Relaxed structures from a DFT study of Si at the coincidence interface of Cu(111) with C-terminated 3C-SiC(-1-1-1)

They can include metastable forms and reference structures, such as a clean host or a free molecule. Learned potentials proposed many of the starting structures, and made any amorphous part.

A periodic cell (C36Cu90Si37), relaxed in r2SCAN with the first 31 atoms held:
163
Lattice="8.8487 2.1895 0 -6.3205 6.5684 0 0 0 24.6943" pbc="T T T"
C 0.001 0.001 20.831
C 5.888 1.471 20.833
C -2.095 2.19 20.832
C 0.859 2.926 20.833
C 3.794 3.65 20.831
C -1.263 5.11 20.837
C 1.683 5.849 20.832
C 4.634 6.554 20.833
C -3.376 7.291 20.832
Si -0.4 1.711 21.481
Si 2.542 2.426 21.503
Si 5.48 3.178 21.503
Si -2.523 3.886 21.495
Si 0.427 4.63 21.495
Si 3.36 5.346 21.503
Si -4.638 6.063 21.481
Si -1.692 6.813 21.495
Si 1.25 7.556 21.481
Cu 0.001 0.001 23.526
Cu -1.202 2.199 23.702
Cu 1.297 2.203 23.661
Cu 3.759 2.185 23.695
Cu 6.296 2.212 23.661
Cu 2.542 4.413 23.695
Cu 5.08 4.353 23.695
Cu -3.814 6.512 23.702
Cu 3.789 6.536 23.661
Cu 1.228 6.618 23.702
Cu -2.509 4.327 23.794
Cu 0.038 4.422 23.794
Cu -1.317 6.581 23.794
Cu 0.01 1.457 1.053
Cu 2.531 1.453 1.089
Cu 5.05 1.487 1.113
Cu 1.274 3.642 1.111
Cu -1.258 3.651 1.122
Cu 3.784 3.655 1.111
Cu 6.318 3.67 1.09
Cu -5.079 5.832 1.051
Cu -2.545 5.834 1.122
Cu 2.504 5.84 1.092
Cu 5.028 5.835 1.113
Cu -0.011 5.856 1.122
Cu 1.253 8.051 1.053
Cu 1.252 0.731 3.134
Cu 7.577 2.934 3.133
Cu 2.509 7.312 3.134
Cu -2.545 2.934 3.165
Cu -0.004 2.918 3.156
Cu 2.524 2.919 3.165
Cu 5.05 2.943 3.165
Cu -3.818 5.114 3.16
Cu -1.277 5.117 3.172
Cu 1.25 5.113 3.167
Cu 3.764 5.117 3.17
Cu -2.538 7.31 3.164
Cu -0.009 7.319 3.157
Cu -1.283 2.204 5.213
Cu 1.253 2.194 5.217
Cu 3.788 2.206 5.223
Cu 6.309 2.21 5.215
Cu 8.83 2.207 5.206
Cu -2.547 4.395 5.228
Cu -0.019 4.385 5.225
Cu 2.503 4.38 5.234
Cu 5.031 4.404 5.226
Cu -3.808 6.58 5.214
Cu -1.278 6.585 5.22
Cu 1.249 6.581 5.214
Cu 3.763 6.584 5.221
Cu -0.031 1.483 7.275
Cu 2.528 1.47 7.271
Cu 5.046 1.481 7.287
Cu 1.228 3.649 7.3
Cu -1.293 3.66 7.3
Cu 3.763 3.667 7.295
Cu 6.275 3.67 7.272
Cu 2.496 5.842 7.286
Cu -5.085 5.867 7.27
Cu -2.543 5.86 7.289
Cu -0.018 5.864 7.277
Cu 5.02 5.872 7.287
Cu 1.248 8.05 7.27
Cu 1.227 0.781 9.338
Si -0.074 2.923 9.35
Cu 7.543 2.943 9.336
Cu -3.826 5.179 9.342
Cu 0.004 7.299 9.342
Cu 2.507 7.313 9.333
Cu 2.5 2.934 9.364
Cu 5.03 2.946 9.361
Cu -2.599 2.968 9.359
Cu -1.294 5.123 9.363
Cu 1.227 5.079 9.368
Cu 3.753 5.132 9.361
Cu -2.52 7.338 9.357
Cu 6.288 2.109 11.386
Cu -1.417 2.191 11.37
Cu 8.826 2.203 11.358
Cu 1.125 2.305 11.367
Cu -0.12 4.382 11.434
Cu 1.313 6.514 11.384
Cu -1.246 6.578 11.441
Cu 3.855 6.639 11.388
Cu -3.797 6.729 11.38
Cu 3.737 2.245 11.474
Cu 2.521 4.43 11.506
Cu 5.009 4.373 11.473
Cu -2.586 4.488 11.46
C 3.805 3.65 13.238
C -1.252 5.109 13.232
C 2.971 0.745 13.285
C 0.842 2.924 13.285
C -4.186 4.39 13.277
C 6.74 4.375 13.286
C 1.709 5.823 13.279
C -6.308 6.567 13.335
C -0.407 8.008 13.28
Si -0.417 1.7 13.88
Si 2.53 2.44 13.876
Si 5.489 3.149 13.872
Si -2.512 3.887 13.892
Si 0.435 4.624 13.891
Si 3.397 5.358 13.875
Si -4.62 6.092 13.88
Si -1.677 6.81 13.894
Si 1.283 7.534 13.88
C -0.417 1.707 15.792
C 2.538 2.439 15.783
C 5.483 3.158 15.781
C -2.516 3.896 15.791
C 0.426 4.624 15.79
C 3.386 5.351 15.782
C -4.619 6.085 15.792
C -1.675 6.807 15.792
C 1.273 7.534 15.791
Si 1.271 1.219 16.408
Si 4.22 1.945 16.41
Si 7.172 2.673 16.407
Si -0.833 3.406 16.419
Si 2.116 4.14 16.41
Si 5.068 4.863 16.409
Si -2.941 5.595 16.419
Si 0.009 6.326 16.42
Si 2.962 7.057 16.408
C 1.27 1.218 18.307
C 4.215 1.945 18.308
C 7.168 2.676 18.306
C -0.833 3.408 18.314
C 2.114 4.141 18.308
C 5.066 4.862 18.307
C -2.944 5.591 18.314
C 0.003 6.328 18.314
C 2.956 7.055 18.306
Si 0.005 0 18.927
Si 5.901 1.465 18.936
Si -2.095 2.19 18.936
Si 0.854 2.921 18.936
Si 3.798 3.65 18.935
Si -1.259 5.109 18.944
Si 1.688 5.844 18.936
Si 4.639 6.563 18.936
Si -3.369 7.294 18.936

A periodic cell (C36Cu90Si37), relaxed in r2SCAN with the first 31 atoms held:
163
Lattice="8.8487 2.1895 0 -6.3205 6.5684 0 0 0 24.6943" pbc="T T T"
C 0.001 0.001 20.831
C 5.888 1.471 20.833
C -2.095 2.19 20.832
C 0.859 2.926 20.833
C 3.794 3.65 20.831
C -1.263 5.11 20.837
C 1.683 5.849 20.832
C 4.634 6.554 20.833
C -3.376 7.291 20.832
Si -0.4 1.711 21.481
Si 2.542 2.426 21.503
Si 5.48 3.178 21.503
Si -2.523 3.886 21.495
Si 0.427 4.63 21.495
Si 3.36 5.346 21.503
Si -4.638 6.063 21.481
Si -1.692 6.813 21.495
Si 1.25 7.556 21.481
Cu 0.001 0.001 23.526
Cu -1.202 2.199 23.702
Cu 1.297 2.203 23.661
Cu 3.759 2.185 23.695
Cu 6.296 2.212 23.661
Cu 2.542 4.413 23.695
Cu 5.08 4.353 23.695
Cu -3.814 6.512 23.702
Cu 3.789 6.536 23.661
Cu 1.228 6.618 23.702
Cu -2.509 4.327 23.794
Cu 0.038 4.422 23.794
Cu -1.317 6.581 23.794
Cu 0.018 1.46 1.051
Cu 2.54 1.455 1.09
Cu 5.06 1.489 1.111
Cu 1.283 3.645 1.11
Cu -1.25 3.654 1.123
Cu 3.794 3.658 1.109
Cu 6.328 3.673 1.092
Cu -5.07 5.835 1.051
Cu -2.535 5.836 1.122
Cu 2.514 5.843 1.091
Cu 5.039 5.837 1.112
Cu -0.002 5.859 1.121
Cu 1.263 8.054 1.054
Cu 1.27 0.737 3.132
Cu 7.596 2.938 3.134
Cu 2.526 7.314 3.135
Cu -2.53 2.937 3.169
Cu 0.013 2.923 3.156
Cu 2.542 2.923 3.163
Cu 5.065 2.946 3.166
Cu -3.801 5.12 3.156
Cu -1.259 5.122 3.172
Cu 1.268 5.117 3.165
Cu 3.784 5.121 3.167
Cu -2.519 7.314 3.165
Cu 0.007 7.325 3.157
Cu 0.01 0.019 5.204
Cu -1.258 2.214 5.214
Cu 1.278 2.202 5.214
Cu 3.812 2.21 5.226
Cu 6.337 2.22 5.214
Cu -2.526 4.405 5.221
Cu 0.011 4.391 5.226
Cu 2.534 4.39 5.228
Cu 5.055 4.405 5.234
Cu -3.783 6.592 5.216
Cu -1.249 6.588 5.22
Cu 1.271 6.588 5.215
Cu 3.792 6.59 5.216
Cu -0.006 1.478 7.258
Cu 2.548 1.492 7.286
Cu 5.097 1.479 7.275
Cu -1.267 3.682 7.284
Cu 1.272 3.656 7.294
Cu 3.796 3.67 7.306
Cu 6.322 3.686 7.285
Cu -5.044 5.875 7.273
Cu -2.513 5.878 7.284
Cu 0.02 5.851 7.29
Cu 2.537 5.871 7.274
Cu 5.055 5.875 7.287
Cu 1.281 8.054 7.272
Cu 1.272 0.795 9.34
Cu -0.037 2.944 9.337
Cu 7.581 2.942 9.336
Cu -3.778 5.182 9.341
Cu 0.05 7.299 9.344
Cu 2.56 7.33 9.337
Si 2.536 2.942 9.358
Cu -2.554 2.971 9.359
Cu 5.071 2.953 9.363
Cu 1.292 5.085 9.366
Cu 3.8 5.134 9.364
Cu -1.255 5.153 9.355
Cu -2.489 7.366 9.357
Cu 0.017 0.037 11.351
Cu 6.322 2.119 11.389
Cu -1.358 2.188 11.38
Cu 1.186 2.318 11.368
Cu -0.068 4.405 11.449
Cu -2.514 4.488 11.437
Cu 1.366 6.522 11.386
Cu -1.203 6.594 11.442
Cu -3.751 6.721 11.394
Cu 3.908 6.65 11.385
Cu 3.78 2.268 11.45
Cu 2.569 4.422 11.472
Cu 5.083 4.409 11.509
C 3.796 3.647 13.233
C -1.26 5.108 13.235
C 2.961 0.742 13.293
C 0.831 2.921 13.283
C -4.196 4.386 13.285
C 6.729 4.375 13.282
C 1.7 5.82 13.282
C -0.415 8.006 13.279
C 2.531 8.753 13.331
Si -0.426 1.696 13.879
Si 2.522 2.438 13.874
Si 5.48 3.145 13.872
Si -2.52 3.888 13.892
Si 0.427 4.622 13.892
Si 3.387 5.354 13.875
Si -4.63 6.088 13.881
Si -1.685 6.808 13.895
Si 1.275 7.531 13.879
C -0.424 1.705 15.791
C 2.531 2.438 15.782
C 5.477 3.157 15.78
C -2.521 3.895 15.791
C 0.42 4.622 15.792
C 3.38 5.349 15.782
C -4.626 6.083 15.793
C -1.68 6.806 15.793
C 1.267 7.533 15.791
Si 1.265 1.218 16.407
Si 4.213 1.944 16.41
Si 7.166 2.671 16.407
Si -0.839 3.404 16.419
Si 2.111 4.138 16.41
Si 5.063 4.862 16.409
Si -2.947 5.594 16.42
Si 0.003 6.324 16.42
Si 2.955 7.054 16.408
C 1.266 1.217 18.307
C 4.211 1.945 18.308
C 7.164 2.675 18.306
C -0.836 3.407 18.314
C 2.11 4.14 18.308
C 5.063 4.862 18.307
C -2.948 5.591 18.314
C -0.001 6.327 18.314
C 2.953 7.054 18.307
Si 5.897 1.464 18.936
Si -2.098 2.189 18.935
Si 0.851 2.921 18.936
Si 3.795 3.649 18.935
Si -1.262 5.109 18.944
Si 1.685 5.843 18.936
Si -6.318 6.568 18.926
Si 4.636 6.562 18.936
Si -3.372 7.293 18.936

A periodic cell (C36Cu90Si37), relaxed in r2SCAN with the first 31 atoms held:
163
Lattice="8.8487 2.1895 0 -6.3205 6.5684 0 0 0 24.6943" pbc="T T T"
C 0.001 0.001 20.831
C 5.888 1.471 20.833
C -2.095 2.19 20.832
C 0.859 2.926 20.833
C 3.794 3.65 20.831
C -1.263 5.11 20.837
C 1.683 5.849 20.832
C 4.634 6.554 20.833
C -3.376 7.291 20.832
Si -0.4 1.711 21.481
Si 2.542 2.426 21.503
Si 5.48 3.178 21.503
Si -2.523 3.886 21.495
Si 0.427 4.63 21.495
Si 3.36 5.346 21.503
Si -4.638 6.063 21.481
Si -1.692 6.813 21.495
Si 1.25 7.556 21.481
Cu 0.001 0.001 23.526
Cu -1.202 2.199 23.702
Cu 1.297 2.203 23.661
Cu 3.759 2.185 23.695
Cu 6.296 2.212 23.661
Cu 2.542 4.413 23.695
Cu 5.08 4.353 23.695
Cu -3.814 6.512 23.702
Cu 3.789 6.536 23.661
Cu 1.228 6.618 23.702
Cu -2.509 4.327 23.794
Cu 0.038 4.422 23.794
Cu -1.317 6.581 23.794
Cu 0.021 1.46 1.052
Cu 2.542 1.455 1.089
Cu 5.063 1.49 1.111
Cu 1.286 3.645 1.111
Cu -1.245 3.654 1.123
Cu 3.797 3.657 1.109
Cu 6.33 3.673 1.092
Cu -5.068 5.835 1.051
Cu -2.532 5.836 1.121
Cu 2.517 5.844 1.092
Cu 5.043 5.838 1.112
Cu 0.001 5.859 1.121
Cu 1.266 8.055 1.053
Cu 1.276 0.737 3.133
Cu 7.599 2.938 3.136
Cu 2.533 7.316 3.135
Cu -2.521 2.937 3.166
Cu 0.02 2.921 3.157
Cu 2.548 2.923 3.164
Cu 5.072 2.946 3.166
Cu -3.795 5.12 3.156
Cu -1.254 5.122 3.171
Cu 1.272 5.118 3.165
Cu 3.79 5.12 3.165
Cu -2.513 7.314 3.162
Cu 0.014 7.324 3.157
Cu 0.017 0.023 5.202
Cu -1.248 2.211 5.218
Cu 1.291 2.2 5.219
Cu 3.822 2.211 5.225
Cu 6.341 2.216 5.221
Cu -2.517 4.406 5.224
Cu 0.016 4.388 5.221
Cu 2.54 4.39 5.225
Cu 5.071 4.409 5.226
Cu -3.773 6.59 5.213
Cu -1.24 6.59 5.222
Cu 1.285 6.588 5.215
Cu 3.802 6.587 5.216
Cu 0.023 1.485 7.269
Cu 2.567 1.484 7.286
Cu 5.088 1.483 7.298
Cu -1.255 3.68 7.287
Cu 1.286 3.656 7.288
Cu 3.818 3.692 7.282
Cu 6.338 3.683 7.284
Cu 0.043 5.844 7.276
Cu -5.047 5.864 7.259
Cu -2.499 5.88 7.291
Cu 2.55 5.855 7.283
Cu 5.073 5.883 7.293
Cu 1.288 8.053 7.269
Cu 1.288 0.779 9.335
Cu -0.012 2.943 9.338
Cu 7.605 2.942 9.333
Cu 0.051 7.303 9.345
Cu 2.563 7.321 9.335
Cu 2.566 2.936 9.362
Cu 5.089 2.944 9.361
Cu -2.539 2.968 9.359
Cu 1.297 5.092 9.358
Cu 3.818 5.148 9.363
Cu -3.757 5.198 9.351
Cu -1.245 5.153 9.361
Si -2.468 7.354 9.361
Cu 0.035 0.023 11.348
Cu 6.362 2.117 11.406
Cu -1.351 2.184 11.381
Cu 1.178 2.291 11.391
Cu -0.032 4.39 11.436
Cu 1.379 6.511 11.381
Cu -1.182 6.584 11.438
Cu 3.925 6.65 11.387
Cu -3.715 6.743 11.362
Cu 3.811 2.258 11.463
Cu 2.58 4.416 11.481
Cu 5.084 4.393 11.481
Cu -2.494 4.469 11.46
C 3.794 3.644 13.235
C -1.262 5.108 13.234
C 2.955 0.741 13.284
C 0.829 2.924 13.29
C -4.197 4.385 13.288
C 6.726 4.375 13.282
C 1.698 5.821 13.28
C -0.42 8.007 13.281
C 2.528 8.754 13.329
Si -0.429 1.697 13.88
Si 2.519 2.436 13.875
Si 5.477 3.146 13.873
Si -2.523 3.886 13.895
Si 0.424 4.624 13.894
Si 3.386 5.353 13.874
Si -4.632 6.088 13.879
Si -1.691 6.808 13.894
Si 1.273 7.531 13.879
C -0.426 1.705 15.792
C 2.528 2.437 15.783
C 5.475 3.157 15.781
C -2.523 3.894 15.793
C 0.418 4.623 15.793
C 3.377 5.347 15.782
C -4.629 6.083 15.792
C -1.683 6.806 15.792
C 1.265 7.533 15.791
Si 1.263 1.217 16.408
Si 4.211 1.944 16.41
Si 7.164 2.671 16.407
Si -0.84 3.404 16.42
Si 2.108 4.137 16.41
Si 5.061 4.861 16.41
Si -2.95 5.594 16.42
Si 0.001 6.325 16.42
Si 2.954 7.054 16.407
C 1.265 1.217 18.307
C 4.21 1.944 18.308
C 7.163 2.675 18.306
C -0.837 3.407 18.314
C 2.109 4.14 18.308
C 5.061 4.862 18.308
C -2.949 5.591 18.314
C -0.002 6.328 18.314
C 2.952 7.053 18.306
Si 0.001 -0.001 18.926
Si 5.896 1.464 18.936
Si -2.099 2.189 18.936
Si 0.85 2.92 18.936
Si 3.794 3.649 18.935
Si -1.263 5.109 18.944
Si 1.684 5.844 18.936
Si 4.634 6.562 18.936
Si -3.373 7.293 18.936

A periodic cell (C36Cu91Si37), relaxed in r2SCAN with the first 31 atoms held:
164
Lattice="8.8487 2.1895 0 -6.3205 6.5684 0 0 0 24.6943" pbc="T T T"
C 0.001 0.001 20.831
C 5.888 1.471 20.833
C -2.095 2.19 20.832
C 0.859 2.926 20.833
C 3.794 3.65 20.831
C -1.263 5.11 20.837
C 1.683 5.849 20.832
C 4.634 6.554 20.833
C -3.376 7.291 20.832
Si -0.4 1.711 21.481
Si 2.542 2.426 21.503
Si 5.48 3.178 21.503
Si -2.523 3.886 21.495
Si 0.427 4.63 21.495
Si 3.36 5.346 21.503
Si -4.638 6.063 21.481
Si -1.692 6.813 21.495
Si 1.25 7.556 21.481
Cu 0.001 0.001 23.526
Cu -1.202 2.199 23.702
Cu 1.297 2.203 23.661
Cu 3.759 2.185 23.695
Cu 6.296 2.212 23.661
Cu 2.542 4.413 23.695
Cu 5.08 4.353 23.695
Cu -3.814 6.512 23.702
Cu 3.789 6.536 23.661
Cu 1.228 6.618 23.702
Cu -2.509 4.327 23.794
Cu 0.038 4.422 23.794
Cu -1.317 6.581 23.794
Cu 0.021 1.496 1.032
Cu -5.074 5.869 1.028
Cu 1.264 8.09 1.028
Cu 2.541 1.488 1.066
Cu 5.062 1.525 1.087
Cu -1.247 3.689 1.102
Cu 1.287 3.678 1.088
Cu 3.796 3.693 1.087
Cu 6.33 3.709 1.069
Cu -2.537 5.868 1.1
Cu -0.001 5.894 1.1
Cu 2.514 5.878 1.071
Cu 5.037 5.873 1.09
Cu 1.271 0.803 3.092
Cu -2.528 3.003 3.124
Cu 0.016 2.993 3.118
Cu 2.546 2.989 3.122
Cu 5.069 3.012 3.124
Cu 7.598 3.006 3.092
Cu -3.807 5.186 3.114
Cu -1.259 5.189 3.131
Cu 1.27 5.184 3.126
Cu 3.786 5.188 3.13
Cu -2.515 7.377 3.123
Cu 0.012 7.391 3.116
Cu 2.523 7.381 3.099
Cu 0.011 0.121 5.144
Cu 1.28 2.298 5.15
Cu -2.536 4.505 5.149
Cu -1.252 2.313 5.152
Cu 3.816 2.302 5.163
Cu 6.345 2.318 5.152
Cu 0.008 4.495 5.165
Cu 2.537 4.484 5.166
Cu 5.066 4.505 5.168
Cu -3.788 6.685 5.15
Cu -1.243 6.686 5.165
Cu 1.274 6.682 5.169
Cu 3.784 6.686 5.167
Cu 0.012 1.615 7.194
Cu 2.547 1.61 7.196
Cu 5.113 1.625 7.196
Cu -1.292 3.831 7.181
Cu 1.266 3.785 7.194
Cu 3.823 3.798 7.2
Cu 6.343 3.822 7.207
Cu -5.053 5.999 7.207
Cu -2.522 6.012 7.194
Cu 0.02 5.986 7.238
Cu 2.532 5.958 7.225
Cu 5.049 6.004 7.212
Cu 1.297 8.181 7.199
Cu 3.889 0.988 9.211
Cu -0.114 3.141 9.178
Cu 2.582 3.121 9.204
Cu 7.586 3.11 9.245
Cu -3.777 5.32 9.247
Cu 2.57 7.407 9.243
Cu 1.271 0.949 9.261
Cu -2.556 3.144 9.285
Cu 5.113 3.127 9.27
Cu 1.261 5.211 9.312
Cu 3.818 5.278 9.296
Cu -1.288 5.355 9.273
Cu 0.092 7.473 9.277
Cu 1.158 2.741 11.07
Cu -3.581 6.861 11.145
Cu 8.778 2.245 11.165
Cu -1.35 2.338 11.325
Cu 6.317 2.331 11.342
Cu 3.77 2.571 11.325
Cu -0.131 4.693 11.338
Cu 1.337 6.675 11.33
Cu 3.967 6.799 11.347
Cu -1.18 6.878 11.334
Cu 5.101 4.596 11.386
Cu -2.477 4.657 11.371
Cu 2.578 4.685 11.413
Si 1.262 1.151 12.506
C -1.263 5.062 13.219
C 1.703 5.791 13.24
C -0.422 7.993 13.233
C 3.799 3.61 13.252
C 6.74 4.348 13.275
C 4.639 6.527 13.295
C 0.053 0.02 13.383
C 0.878 2.797 13.353
C -3.451 7.262 13.371
Si 1.264 7.497 13.847
Si 5.482 3.122 13.865
Si -2.522 3.855 13.882
Si 0.427 4.588 13.852
Si 3.379 5.315 13.881
Si -1.678 6.77 13.853
Si -0.528 1.701 14.042
Si 2.615 2.467 14.034
Si -4.61 5.931 14.062
C 5.481 3.133 15.782
C -2.522 3.871 15.793
C 0.425 4.586 15.766
C 3.372 5.322 15.792
C -1.69 6.785 15.767
C 1.272 7.517 15.767
C -0.43 1.684 15.872
C 2.542 2.413 15.867
C -4.632 6.043 15.886
Si 4.237 1.916 16.445
Si 7.151 2.637 16.442
Si 2.106 4.129 16.446
Si 5.062 4.839 16.419
Si 0.002 6.3 16.399
Si 2.936 7.012 16.45
Si 1.266 1.193 16.47
Si -0.846 3.402 16.451
Si -2.928 5.563 16.453
C 1.266 1.203 18.336
C 4.219 1.927 18.322
C 7.162 2.656 18.321
C -0.836 3.4 18.326
C 2.107 4.129 18.323
C 5.062 4.848 18.309
C -2.942 5.577 18.328
C -0.001 6.313 18.297
C 2.945 7.036 18.325
Si 3.796 3.638 18.948
Si 6.748 4.367 18.948
Si 4.635 6.548 18.948
Si 2.527 8.742 18.948
Si 0.849 2.912 18.956
Si -1.258 5.1 18.959
Si 1.678 5.83 18.953
Si -3.367 7.28 18.955
Si -0.421 8.014 18.952

A slab (C36Cu91Si37, net moment 6.9 μB), relaxed in r2SCAN with the first 31 atoms held:
164
Lattice="8.8487 2.1895 0 -6.3205 6.5684 0 0 0 35.66" pbc="T T F"
C 0.001 0 13.914
C 5.888 1.47 13.917
C -2.095 2.189 13.915
C 0.859 2.925 13.917
C 3.794 3.649 13.915
C -1.263 5.109 13.92
C 1.683 5.848 13.915
C 4.634 6.553 13.917
C -3.376 7.29 13.915
Si -0.4 1.71 14.564
Si 2.542 2.425 14.586
Si 5.479 3.177 14.586
Si -2.523 3.885 14.578
Si 0.427 4.629 14.578
Si 3.36 5.345 14.586
Si -4.638 6.062 14.564
Si -1.692 6.812 14.578
Si 1.25 7.555 14.564
Cu 0.001 0 16.609
Cu 1.297 2.202 16.744
Cu 6.296 2.211 16.744
Cu 3.789 6.535 16.744
Cu -1.202 2.198 16.786
Cu 3.759 2.184 16.779
Cu 2.542 4.412 16.779
Cu 5.08 4.352 16.779
Cu -3.814 6.511 16.786
Cu 1.227 6.617 16.786
Cu -2.509 4.326 16.877
Cu 0.038 4.421 16.877
Cu -1.317 6.58 16.877
Si 4.215 1.946 5.228
C 3.037 0.813 6.33
C 5.786 1.493 6.33
C 3.823 3.533 6.33
C 0 0.007 6.449
C -4.204 4.377 6.449
C 1.682 5.834 6.449
C 0.856 2.916 6.548
C 6.735 4.37 6.549
C -1.265 5.121 6.549
Si 3.389 5.289 6.818
Si -4.587 6.127 6.818
Si 1.204 7.56 6.818
Si -0.418 1.699 6.952
Si -2.53 3.894 6.953
Si 0.426 4.626 6.953
Si 2.525 2.435 7.066
Si 5.483 3.166 7.066
Si -1.683 6.807 7.067
C 3.379 5.332 8.802
C -4.618 6.096 8.802
C 1.245 7.547 8.802
C -0.419 1.7 8.89
C 2.531 2.433 8.931
C 5.477 3.16 8.93
C -2.529 3.892 8.891
C 0.425 4.626 8.891
C -1.686 6.814 8.931
Si 2.951 7.055 9.409
Si 1.265 1.205 9.501
Si 4.213 1.946 9.55
Si 7.17 2.666 9.501
Si -0.84 3.407 9.506
Si 2.115 4.148 9.503
Si 5.049 4.871 9.503
Si -2.96 5.594 9.504
Si 0.01 6.332 9.504
C 2.951 7.055 11.341
C 1.265 1.209 11.392
C 4.211 1.945 11.421
C 7.168 2.671 11.392
C -0.837 3.407 11.396
C 2.113 4.146 11.394
C 5.055 4.867 11.394
C -2.956 5.591 11.394
C 0.005 6.332 11.395
Si 5.901 1.463 12.032
Si -2.101 2.189 12.022
Si 0.852 2.92 12.022
Si 3.793 3.653 12.033
Si -1.263 5.111 12.027
Si 1.69 5.849 12.018
Si 4.626 6.566 12.018
Si -3.375 7.29 12.032
Si 2.532 8.749 12.011
Cu 0.018 1.449 18.833
Cu -5.07 5.825 18.832
Cu 1.263 8.044 18.833
Cu 2.539 1.444 18.87
Cu 5.059 1.477 18.89
Cu -1.25 3.643 18.9
Cu 1.283 3.633 18.889
Cu 3.793 3.646 18.887
Cu 6.327 3.661 18.87
Cu -2.536 5.824 18.9
Cu -0.003 5.848 18.901
Cu 2.514 5.834 18.871
Cu 5.038 5.827 18.889
Cu 1.262 0.717 20.917
Cu -2.532 2.915 20.945
Cu 0.008 2.903 20.938
Cu 2.535 2.903 20.945
Cu 5.059 2.922 20.945
Cu 7.589 2.916 20.918
Cu -3.806 5.099 20.937
Cu 1.263 5.098 20.946
Cu 3.78 5.099 20.945
Cu -2.526 7.291 20.945
Cu 0.002 7.302 20.939
Cu 2.521 7.295 20.918
Cu -1.265 5.101 20.953
Cu -1.267 2.176 22.997
Cu 1.262 2.17 22.998
Cu 3.793 2.175 23.005
Cu 6.321 2.182 22.998
Cu -2.538 4.368 23.002
Cu -0.005 4.363 23.002
Cu 2.521 4.361 23.005
Cu 5.049 4.37 23.005
Cu -3.799 6.555 22.997
Cu -1.265 6.558 23.002
Cu 1.26 6.557 22.997
Cu 3.78 6.555 22.998
Cu 2.523 8.744 22.992
Cu -0.007 1.444 25.063
Cu 2.522 1.444 25.065
Cu 5.052 1.445 25.066
Cu -1.274 3.634 25.065
Cu 1.254 3.631 25.066
Cu 3.784 3.635 25.066
Cu 6.313 3.636 25.064
Cu -5.065 5.824 25.063
Cu -2.536 5.826 25.065
Cu -0.007 5.823 25.065
Cu 2.518 5.823 25.064
Cu 5.046 5.827 25.065
Cu 1.257 8.014 25.063
Cu 1.254 0.708 27.12
Cu -2.542 2.898 27.121
Cu -0.013 2.896 27.122
Cu 2.516 2.898 27.122
Cu 5.045 2.898 27.122
Cu 7.573 2.898 27.12
Cu -3.802 5.089 27.122
Cu -1.275 5.087 27.123
Cu 1.253 5.086 27.123
Cu 3.781 5.089 27.121
Cu -2.537 7.278 27.123
Cu -0.009 7.276 27.123
Cu 2.517 7.277 27.121
Cu -1.277 2.166 29.163
Cu 1.251 2.167 29.163
Cu 3.78 2.167 29.164
Cu 6.308 2.165 29.163
Cu -2.54 4.356 29.165
Cu -0.012 4.355 29.165
Cu 2.517 4.356 29.164
Cu 5.044 4.356 29.163
Cu -3.803 6.547 29.164
Cu -1.275 6.545 29.165
Cu 1.253 6.544 29.164
Cu 3.781 6.546 29.163
Cu 2.517 8.735 29.163
